Relaxed structures from a DFT study of these cases:
- 1,3-diisopropylimidazol-2-ylidene adsorbed on amorphous Si3N4 with 4.3 NH2 and 4.3 NH per nm²
- the reaction N-H* + IiPr → N* and (IiPr·H)* (IiPr = 1,3-diisopropylimidazol-2-ylidene) on amorphous Si3N4 with 4.3 NH2 and 4.3 NH per nm²

They can include metastable forms and reference structures, such as a clean host or a free molecule. Learned potentials proposed many of the starting structures, and made any amorphous part.

A slab (C9H72N94Si62), relaxed in r2SCAN+rVV10 with the first 78 atoms held:
237
Lattice="14.8504 0 0 -0.2059 15.6823 0 0 0 32.5" pbc="T T F"
H 13.02 4.703 6
H 5.492 12.544 6
H 11.577 2.737 6.169
H 2.224 5.796 6.18
H 4.048 10.578 6.169
H 9.546 13.637 6.18
H 4.895 0.087 6.398
H 6.408 2.757 6.418
H 12.217 7.928 6.398
H 13.73 10.598 6.418
H 0.223 4.558 6.589
H 7.545 12.399 6.589
H 4.157 3.87 6.727
H 11.479 11.711 6.727
H 0.017 7.137 6.786
H 7.34 14.978 6.786
Si 12.192 3.86 6.898
Si 4.664 11.701 6.898
H 9.923 7.277 7.009
H 2.395 15.118 7.009
H 13.265 0.943 7.178
H 5.736 8.784 7.178
N 12.342 7.451 7.282
N 4.814 15.292 7.282
H 1.965 1.413 7.474
N 8.97 2.868 7.483
N 0.587 4.529 7.536
Si 2.178 5.07 7.478
H 9.287 9.254 7.474
N 1.441 10.709 7.483
N 7.909 12.37 7.536
Si 9.501 12.911 7.478
N 3.631 4.099 7.553
H 8.647 6.42 7.608
H 5.314 6.986 7.606
N 10.953 11.94 7.553
H 1.118 14.262 7.608
H 12.636 14.827 7.606
Si 7.124 2.7 7.714
N 10.98 4.927 7.706
Si 14.446 10.541 7.714
N 3.452 12.768 7.706
N 5.484 6.014 7.828
N 12.807 13.855 7.828
Si 10.975 6.671 7.867
Si 13.918 7.426 7.882
Si 3.447 14.512 7.867
Si 6.389 15.267 7.882
N 8.33 5.551 8.019
N 0.802 13.392 8.019
N 13.073 3.293 8.276
N 5.545 11.134 8.276
N 2.119 1.667 8.433
Si 9.514 4.366 8.401
N 9.441 9.508 8.433
Si 1.986 12.207 8.401
N 6.909 1.189 8.522
Si 13.011 1.568 8.501
N 14.232 9.03 8.522
Si 5.483 9.41 8.501
Si 4.238 5.205 8.708
Si 11.56 13.046 8.708
Si 14.318 4.451 8.774
Si 6.811 5.541 8.783
N 2.79 6.118 8.84
Si 6.79 12.292 8.774
Si 14.133 13.382 8.783
N 10.112 13.959 8.84
Si 9.845 1.893 8.914
N 6.641 3.792 8.904
Si 2.317 9.734 8.914
N 13.964 11.633 8.904
N 11.346 1.037 8.985
N 3.818 8.878 8.985
N 14.023 6.166 9.137
N 6.495 14.007 9.137
N 10.729 7.092 9.543
N 3.201 14.934 9.543
Si 3.14 1.025 9.627
N 14.39 1.177 9.558
Si 0.965 2.199 9.615
Si 10.47 8.875 9.633
N 6.857 9.009 9.56
Si 8.29 10.028 9.621
N 9.852 3.391 9.786
Si 2.898 7.547 9.838
N 2.342 11.233 9.79
Si 10.226 15.385 9.831
N 9.03 0.71 9.895
N 1.498 8.552 9.897
N 4.627 1.679 9.998
Si 5.543 3.094 10.037
N 0.446 3.795 10.002
N 11.95 9.527 10.004
Si 12.87 10.933 10.048
N 7.772 11.629 9.996
Si 7.383 1.082 10.215
Si 14.692 8.927 10.221
N 4.677 4.531 10.345
N 6.417 6.384 10.315
N 12.004 12.379 10.34
N 13.733 14.243 10.307
N 2.152 1.87 10.806
Si 13.792 6.364 10.823
N 9.463 9.695 10.821
Si 6.278 14.18 10.821
Si 14.515 0.038 10.889
Si 6.98 7.874 10.892
N 6.788 2.479 11.096
Si 11.028 6.265 11.103
N 14.142 10.337 11.074
Si 3.499 14.103 11.099
N 6.366 0.107 11.26
N 12.516 5.326 11.282
N 13.657 7.965 11.259
N 4.988 13.168 11.274
Si 10.179 3.414 11.441
N 10.845 15.207 11.45
Si 5.724 5.366 11.508
N 3.52 7.368 11.458
Si 2.655 11.266 11.458
Si 13.047 13.215 11.499
Si 4.931 1.013 11.615
Si 0.704 4.355 11.62
N 0.394 5.991 11.593
N 8.416 7.302 11.613
Si 8.053 12.167 11.616
N 7.731 13.809 11.585
N 0.898 15.157 11.611
Si 12.231 8.904 11.68
N 11.706 2.645 11.793
N 9.961 5.09 11.762
N 4.188 10.506 11.835
N 2.429 12.946 11.753
N 3.55 15.515 12.141
N 2.307 4.333 12.239
N 11.076 7.657 12.159
N 9.651 12.162 12.237
N 13.691 0.759 12.258
Si 11.939 0.939 12.253
Si 2.692 2.667 12.257
N 6.166 8.59 12.267
Si 4.413 8.79 12.274
Si 10.111 10.496 12.267
N 14.488 12.597 12.34
Si 12.727 3.959 12.368
N 7.169 4.75 12.374
Si 8.523 5.781 12.422
Si 5.22 11.821 12.394
Si 0.985 13.624 12.411
N 9.089 2.662 12.527
Si 7.447 3.068 12.54
Si 3.112 5.923 12.541
H 0.517 6.5 12.459
Si -0.088 10.901 12.542
Si 10.44 13.75 12.523
H 7.829 14.32 12.451
N 4.339 2.336 12.585
N 14.396 3.483 12.594
N 1.569 10.55 12.565
N 6.887 11.309 12.584
N 11.703 10.18 12.675
Si 2.142 0.117 12.834
Si 9.464 7.963 12.811
N 4.761 5.657 12.896
N 12.092 13.53 12.903
Si 14.696 1.886 13.216
H 9.499 2.034 13.21
Si 7.182 9.725 13.218
H 1.946 9.845 13.189
N 1.617 1.706 13.313
N 8.961 9.541 13.334
H 4.8 2.619 13.442
H 12.388 12.89 13.629
H 5.092 5.186 13.724
N 11.321 0.913 13.885
N 2.197 6.439 13.894
N 9.007 6.639 13.879
N 3.785 8.755 13.896
N 9.519 14.274 13.891
N 1.463 14.483 13.873
N 6.745 2.497 14.029
N 12.223 4.427 13.968
N 14.145 10.199 13.985
H 13.127 10.261 14.01
N 4.796 12.425 13.958
H 3.871 12.827 14.036
H 11.22 4.548 14.06
H 2.079 7.408 14.145
H 9.403 15.259 14.085
H 6.793 1.5 14.205
H 8.721 13.718 14.157
H 1.52 5.814 14.298
H 11.542 0.051 14.374
H 11.75 1.664 14.416
H 3.988 7.898 14.399
H 4.206 9.512 14.425
H 9.641 6.23 14.553
H 14.306 7.73 14.558
H 2.047 14.093 14.599
H 12.543 3.751 14.657
H 11.902 7.147 14.736
H 4.976 11.795 14.729
N 14.054 1.802 14.833
H 7.087 2.983 14.848
H 13.984 5.988 14.77
N 6.494 9.667 14.815
H 14.586 10.502 14.843
H 10.756 11.889 14.849
H 10.682 9.304 14.897
H 13.899 0.844 15.126
H 6.4 8.725 15.175
C 13.957 6.965 15.254
H 14.692 2.22 15.501
H 7.012 10.212 15.492
C 12.513 7.229 15.639
C 11.445 9.487 15.641
C 10.829 11.867 15.941
H 12.538 13.204 16.026
H 14.612 6.944 16.131
N 12.357 8.629 16.093
H 8.976 10.789 16.126
H 10.95 13.971 16.064
N 11.639 10.666 16.242
H 8.82 12.548 16.252
H 12.095 5.272 16.387
C 11.526 13.121 16.427
C 9.438 11.693 16.527
C 11.995 6.301 16.726
H 10.945 6.499 16.951
C 13.155 9.272 17.009
C 12.705 10.551 17.104
H 13.981 8.782 17.49
H 11.563 13.164 17.519
H 12.575 6.42 17.645
H 9.479 11.625 17.616
H 13.065 11.378 17.686

A slab (C9H72N94Si62), relaxed in r2SCAN+rVV10 with the first 78 atoms held:
237
Lattice="14.8504 0 0 -0.2059 15.6823 0 0 0 32.5" pbc="T T F"
H 13.02 4.703 6
H 5.492 12.544 6
H 11.577 2.737 6.169
H 2.224 5.796 6.18
H 4.048 10.578 6.169
H 9.546 13.637 6.18
H 4.895 0.087 6.398
H 6.408 2.757 6.418
H 12.217 7.928 6.398
H 13.73 10.598 6.418
H 0.223 4.558 6.589
H 7.545 12.399 6.589
H 4.157 3.87 6.727
H 11.479 11.711 6.727
H 0.017 7.137 6.786
H 7.34 14.978 6.786
Si 12.192 3.86 6.898
Si 4.664 11.701 6.898
H 9.923 7.277 7.009
H 2.395 15.118 7.009
H 13.265 0.943 7.178
H 5.736 8.784 7.178
N 12.342 7.451 7.282
N 4.814 15.292 7.282
H 1.965 1.413 7.474
N 8.97 2.868 7.483
N 0.587 4.529 7.536
Si 2.178 5.07 7.478
H 9.287 9.254 7.474
N 1.441 10.709 7.483
N 7.909 12.37 7.536
Si 9.501 12.911 7.478
N 3.631 4.099 7.553
H 8.647 6.42 7.608
H 5.314 6.986 7.606
N 10.953 11.94 7.553
H 1.118 14.262 7.608
H 12.636 14.827 7.606
Si 7.124 2.7 7.714
N 10.98 4.927 7.706
Si 14.446 10.541 7.714
N 3.452 12.768 7.706
N 5.484 6.014 7.828
N 12.807 13.855 7.828
Si 10.975 6.671 7.867
Si 13.918 7.426 7.882
Si 3.447 14.512 7.867
Si 6.389 15.267 7.882
N 8.33 5.551 8.019
N 0.802 13.392 8.019
N 13.073 3.293 8.276
N 5.545 11.134 8.276
N 2.119 1.667 8.433
Si 9.514 4.366 8.401
N 9.441 9.508 8.433
Si 1.986 12.207 8.401
N 6.909 1.189 8.522
Si 13.011 1.568 8.501
N 14.232 9.03 8.522
Si 5.483 9.41 8.501
Si 4.238 5.205 8.708
Si 11.56 13.046 8.708
Si 14.318 4.451 8.774
Si 6.811 5.541 8.783
N 2.79 6.118 8.84
Si 6.79 12.292 8.774
Si 14.133 13.382 8.783
N 10.112 13.959 8.84
Si 9.845 1.893 8.914
N 6.641 3.792 8.904
Si 2.317 9.734 8.914
N 13.964 11.633 8.904
N 11.346 1.037 8.985
N 3.818 8.878 8.985
N 14.023 6.166 9.137
N 6.495 14.007 9.137
N 10.729 7.092 9.543
N 3.201 14.934 9.543
Si 3.139 1.027 9.627
N 14.388 1.165 9.56
Si 0.961 2.191 9.617
Si 10.464 8.869 9.628
N 6.86 9.01 9.557
Si 8.284 10.034 9.614
N 9.862 3.389 9.787
Si 2.903 7.546 9.838
N 2.328 11.233 9.782
Si 10.225 15.387 9.838
N 9.027 0.707 9.886
N 1.501 8.55 9.89
N 4.623 1.685 9.997
Si 5.543 3.097 10.039
N 0.448 3.789 9.997
N 11.945 9.528 10.01
Si 12.867 10.94 10.042
N 7.765 11.629 10
Si 7.384 1.085 10.216
Si 14.706 8.933 10.219
N 4.679 4.536 10.345
N 6.42 6.391 10.316
N 11.997 12.376 10.345
N 13.74 14.22 10.322
N 2.149 1.863 10.809
Si 13.806 6.346 10.824
N 9.47 9.706 10.804
Si 6.277 14.185 10.824
Si 14.508 0.027 10.896
Si 6.988 7.879 10.898
N 6.786 2.482 11.095
Si 11.026 6.263 11.099
N 14.109 10.329 11.097
Si 3.496 14.096 11.104
N 6.358 0.112 11.253
N 12.514 5.331 11.28
N 13.687 7.954 11.255
N 4.989 13.168 11.291
Si 10.187 3.418 11.449
Si 2.637 11.244 11.439
Si 5.724 5.373 11.509
N 3.526 7.369 11.456
Si 13.038 13.205 11.526
N 10.838 15.218 11.458
Si 4.93 1.016 11.612
Si 0.706 4.34 11.621
N 0.398 5.974 11.593
N 8.429 7.308 11.612
Si 12.267 8.866 11.627
Si 8.024 12.188 11.62
N 7.724 13.823 11.585
N 0.894 15.147 11.619
N 9.954 5.097 11.745
N 11.714 2.664 11.83
N 4.165 10.491 11.807
N 2.427 12.925 11.762
N 11.088 7.673 12.15
N 3.553 15.51 12.142
N 2.311 4.331 12.243
N 9.623 12.169 12.246
N 13.689 0.745 12.264
Si 11.939 0.949 12.275
Si 2.694 2.665 12.262
N 6.173 8.604 12.266
Si 4.423 8.783 12.273
Si 10.005 10.504 12.254
Si 12.734 3.98 12.4
N 7.166 4.754 12.372
Si 8.524 5.782 12.419
Si 5.193 11.783 12.375
N 14.486 12.59 12.384
Si 0.99 13.619 12.423
N 9.084 2.642 12.502
Si 7.451 3.071 12.536
Si 3.11 5.927 12.54
H 0.557 6.467 12.467
N 1.547 10.458 12.492
Si 10.433 13.768 12.539
H 7.896 14.312 12.46
N 4.342 2.334 12.585
N 14.401 3.461 12.582
N 11.655 10.184 12.593
Si -0.087 10.902 12.565
N 6.859 11.327 12.59
Si 2.147 0.117 12.831
Si 9.469 7.953 12.834
N 4.76 5.667 12.9
N 12.071 13.492 12.908
Si 14.698 1.877 13.222
H 9.502 2.099 13.249
H 1.957 9.909 13.237
N 1.625 1.7 13.316
N 8.941 9.533 13.308
Si 7.177 9.749 13.257
H 4.805 2.596 13.448
H 12.049 10.468 13.477
H 5.093 5.179 13.719
N 2.131 6.506 13.82
H 12.35 13.017 13.77
N 9.424 14.344 13.805
N 11.348 0.933 13.914
N 9.01 6.633 13.877
N 3.825 8.797 13.911
N 1.497 14.475 13.876
N 6.757 2.51 14.032
N 12.204 4.504 13.959
H 11.852 5.447 14.034
N 4.662 12.105 14.009
N 14.186 10.348 14.071
H 3.704 12.433 14.068
H 6.895 1.528 14.244
H 2.291 7.43 14.195
H 9.578 15.267 14.186
H 4.012 9.7 14.335
H 11.656 0.126 14.447
H 11.673 1.761 14.405
H 14.257 9.391 14.376
H 1.717 5.85 14.462
H 4.223 8.08 14.506
H 5.25 12.757 14.515
H 9.077 13.673 14.473
H 9.614 6.215 14.571
H 2.134 14.08 14.553
H 12.783 4.258 14.747
H 13.571 10.917 14.653
N 14.073 1.796 14.834
H 7.053 3.051 14.835
N 6.676 9.769 14.901
H 13.833 0.856 15.121
H 5.845 10.311 15.096
H 10.225 11.239 15.112
H 14.487 13.405 15.313
H 6.653 8.884 15.39
H 14.72 2.169 15.518
C 12.399 12.172 15.902
H 9.325 9.108 15.996
H 11.095 9.102 15.975
H 0.819 11.424 16.133
C 10.194 11.057 16.188
H 8.076 11.325 16.25
C 10.214 9.557 16.437
H 1.838 12.846 16.42
C 14.573 13.271 16.393
H 8.997 12.803 16.644
H 0.68 15.182 16.562
N 11.415 11.685 16.705
C 0.902 12.356 16.695
C 8.953 11.719 16.765
N 13.316 12.636 16.796
C -0.128 14.636 17.049
H 13.803 15.216 16.952
H 10.233 9.34 17.508
H 8.847 11.503 17.832
H 0.953 12.126 17.763
C 11.71 11.83 18.045
C 12.921 12.437 18.103
H 0.105 14.548 18.114
H 11.051 11.51 18.832
H 13.508 12.742 18.952

A slab (H56N92Si62), relaxed in r2SCAN+rVV10 with the first 78 atoms held:
210
Lattice="14.8504 0 0 -0.2059 15.6823 0 0 0 32.5" pbc="T T F"
H 13.02 4.703 6
H 5.492 12.544 6
H 11.577 2.737 6.169
H 2.224 5.796 6.18
H 4.048 10.578 6.169
H 9.546 13.637 6.18
H 4.895 0.087 6.398
H 6.408 2.757 6.418
H 12.217 7.928 6.398
H 13.73 10.598 6.418
H 0.223 4.558 6.589
H 7.545 12.399 6.589
H 4.157 3.87 6.727
H 11.479 11.711 6.727
H 0.017 7.137 6.786
H 7.34 14.978 6.786
Si 12.192 3.86 6.898
Si 4.664 11.701 6.898
H 9.923 7.277 7.009
H 2.395 15.118 7.009
H 13.265 0.943 7.178
H 5.736 8.784 7.178
N 12.342 7.451 7.282
N 4.814 15.292 7.282
H 1.965 1.413 7.474
N 8.97 2.868 7.483
N 0.587 4.529 7.536
Si 2.178 5.07 7.478
H 9.287 9.254 7.474
N 1.441 10.709 7.483
N 7.909 12.37 7.536
Si 9.501 12.911 7.478
N 3.631 4.099 7.553
H 8.647 6.42 7.608
H 5.314 6.986 7.606
N 10.953 11.94 7.553
H 1.118 14.262 7.608
H 12.636 14.827 7.606
Si 7.124 2.7 7.714
N 10.98 4.927 7.706
Si 14.446 10.541 7.714
N 3.452 12.768 7.706
N 5.484 6.014 7.828
N 12.807 13.855 7.828
Si 10.975 6.671 7.867
Si 13.918 7.426 7.882
Si 3.447 14.512 7.867
Si 6.389 15.267 7.882
N 8.33 5.551 8.019
N 0.802 13.392 8.019
N 13.073 3.293 8.276
N 5.545 11.134 8.276
N 2.119 1.667 8.433
Si 9.514 4.366 8.401
N 9.441 9.508 8.433
Si 1.986 12.207 8.401
N 6.909 1.189 8.522
Si 13.011 1.568 8.501
N 14.232 9.03 8.522
Si 5.483 9.41 8.501
Si 4.238 5.205 8.708
Si 11.56 13.046 8.708
Si 14.318 4.451 8.774
Si 6.811 5.541 8.783
N 2.79 6.118 8.84
Si 6.79 12.292 8.774
Si 14.133 13.382 8.783
N 10.112 13.959 8.84
Si 9.845 1.893 8.914
N 6.641 3.792 8.904
Si 2.317 9.734 8.914
N 13.964 11.633 8.904
N 11.346 1.037 8.985
N 3.818 8.878 8.985
N 14.023 6.166 9.137
N 6.495 14.007 9.137
N 10.729 7.092 9.543
N 3.201 14.934 9.543
Si 3.14 1.028 9.627
N 14.389 1.167 9.558
Si 0.962 2.195 9.617
Si 10.46 8.868 9.628
N 6.86 9.01 9.559
Si 8.284 10.035 9.616
N 9.856 3.391 9.786
Si 2.906 7.546 9.839
N 2.322 11.234 9.784
Si 10.225 15.386 9.838
N 9.028 0.707 9.889
N 1.502 8.552 9.897
N 4.625 1.684 9.997
Si 5.543 3.096 10.039
N 0.442 3.79 10.004
N 11.945 9.524 9.998
Si 12.864 10.937 10.039
N 7.772 11.633 9.996
Si 7.384 1.084 10.216
Si 14.704 8.925 10.216
N 4.679 4.536 10.344
N 6.42 6.392 10.317
N 12 12.376 10.344
N 13.744 14.227 10.317
N 2.152 1.87 10.807
Si 13.801 6.341 10.825
N 9.471 9.708 10.808
Si 6.278 14.184 10.825
Si 14.515 0.033 10.896
Si 6.99 7.88 10.904
N 6.787 2.48 11.094
Si 11.025 6.254 11.097
N 14.111 10.324 11.094
Si 3.499 14.101 11.104
N 6.359 0.11 11.254
N 12.512 5.321 11.27
N 13.681 7.952 11.253
N 4.989 13.167 11.289
Si 10.184 3.412 11.445
Si 2.645 11.256 11.44
Si 5.725 5.371 11.509
N 3.528 7.373 11.457
Si 13.043 13.212 11.511
N 10.843 15.209 11.458
Si 4.932 1.017 11.613
Si 0.701 4.34 11.63
N 0.39 5.973 11.602
N 8.432 7.302 11.614
Si 12.249 8.852 11.613
Si 8.028 12.183 11.62
N 7.726 13.82 11.587
N 0.901 15.153 11.616
N 11.713 2.658 11.807
N 9.959 5.089 11.758
N 4.169 10.491 11.788
N 2.429 12.933 11.76
N 11.082 7.663 12.145
N 3.554 15.513 12.145
N 2.309 4.335 12.246
N 9.63 12.167 12.246
N 13.69 0.747 12.263
Si 11.941 0.951 12.273
Si 2.696 2.669 12.26
N 6.178 8.608 12.272
Si 4.433 8.789 12.27
Si 10.013 10.499 12.266
Si 12.729 3.968 12.396
N 7.166 4.75 12.371
Si 8.523 5.777 12.423
Si 5.199 11.779 12.37
N 14.488 12.596 12.376
Si 0.993 13.627 12.425
N 9.084 2.637 12.502
Si 7.45 3.067 12.538
Si 3.112 5.93 12.54
H 0.552 6.467 12.475
N 1.555 10.51 12.528
Si -0.088 10.913 12.541
Si 10.428 13.764 12.54
H 7.887 14.308 12.463
N 4.345 2.34 12.581
N 14.396 3.464 12.601
N 11.664 10.175 12.582
N 6.862 11.315 12.577
Si 2.148 0.12 12.839
Si 9.469 7.948 12.839
N 4.762 5.666 12.899
N 12.078 13.501 12.901
Si 14.7 1.872 13.235
H 9.504 2.089 13.244
H 1.934 9.839 13.184
N 1.629 1.706 13.314
N 8.955 9.527 13.318
Si 7.192 9.75 13.275
H 4.804 2.597 13.448
H 12.115 10.428 13.455
H 5.098 5.191 13.724
H 12.406 13.005 13.718
N 2.133 6.522 13.817
N 9.444 14.339 13.819
N 11.341 0.96 13.907
N 9.004 6.629 13.878
N 3.839 8.822 13.91
N 1.475 14.482 13.878
N 6.757 2.505 14.032
N 12.193 4.442 13.967
H 11.576 5.237 14.03
N 14.066 10.337 14.029
N 4.672 12.089 14.002
H 3.756 12.516 14.076
H 6.893 1.525 14.249
H 2.342 7.436 14.198
H 14.151 9.343 14.209
H 9.572 15.271 14.186
H 3.979 9.75 14.3
H 11.662 1.802 14.38
H 11.648 0.169 14.462
H 1.764 5.866 14.486
H 4.282 8.147 14.523
H 9.052 13.678 14.471
H 9.568 6.233 14.616
H 5.327 12.623 14.56
H 2.046 14.103 14.619
H 12.873 4.439 14.711
N 14.093 1.754 14.846
H 7.041 3.05 14.836
H 14.396 10.835 14.846
N 6.756 9.769 14.926
H 13.885 0.805 15.129
H 5.846 10.088 15.215
H 14.726 2.147 15.532
H 7.106 9.026 15.511
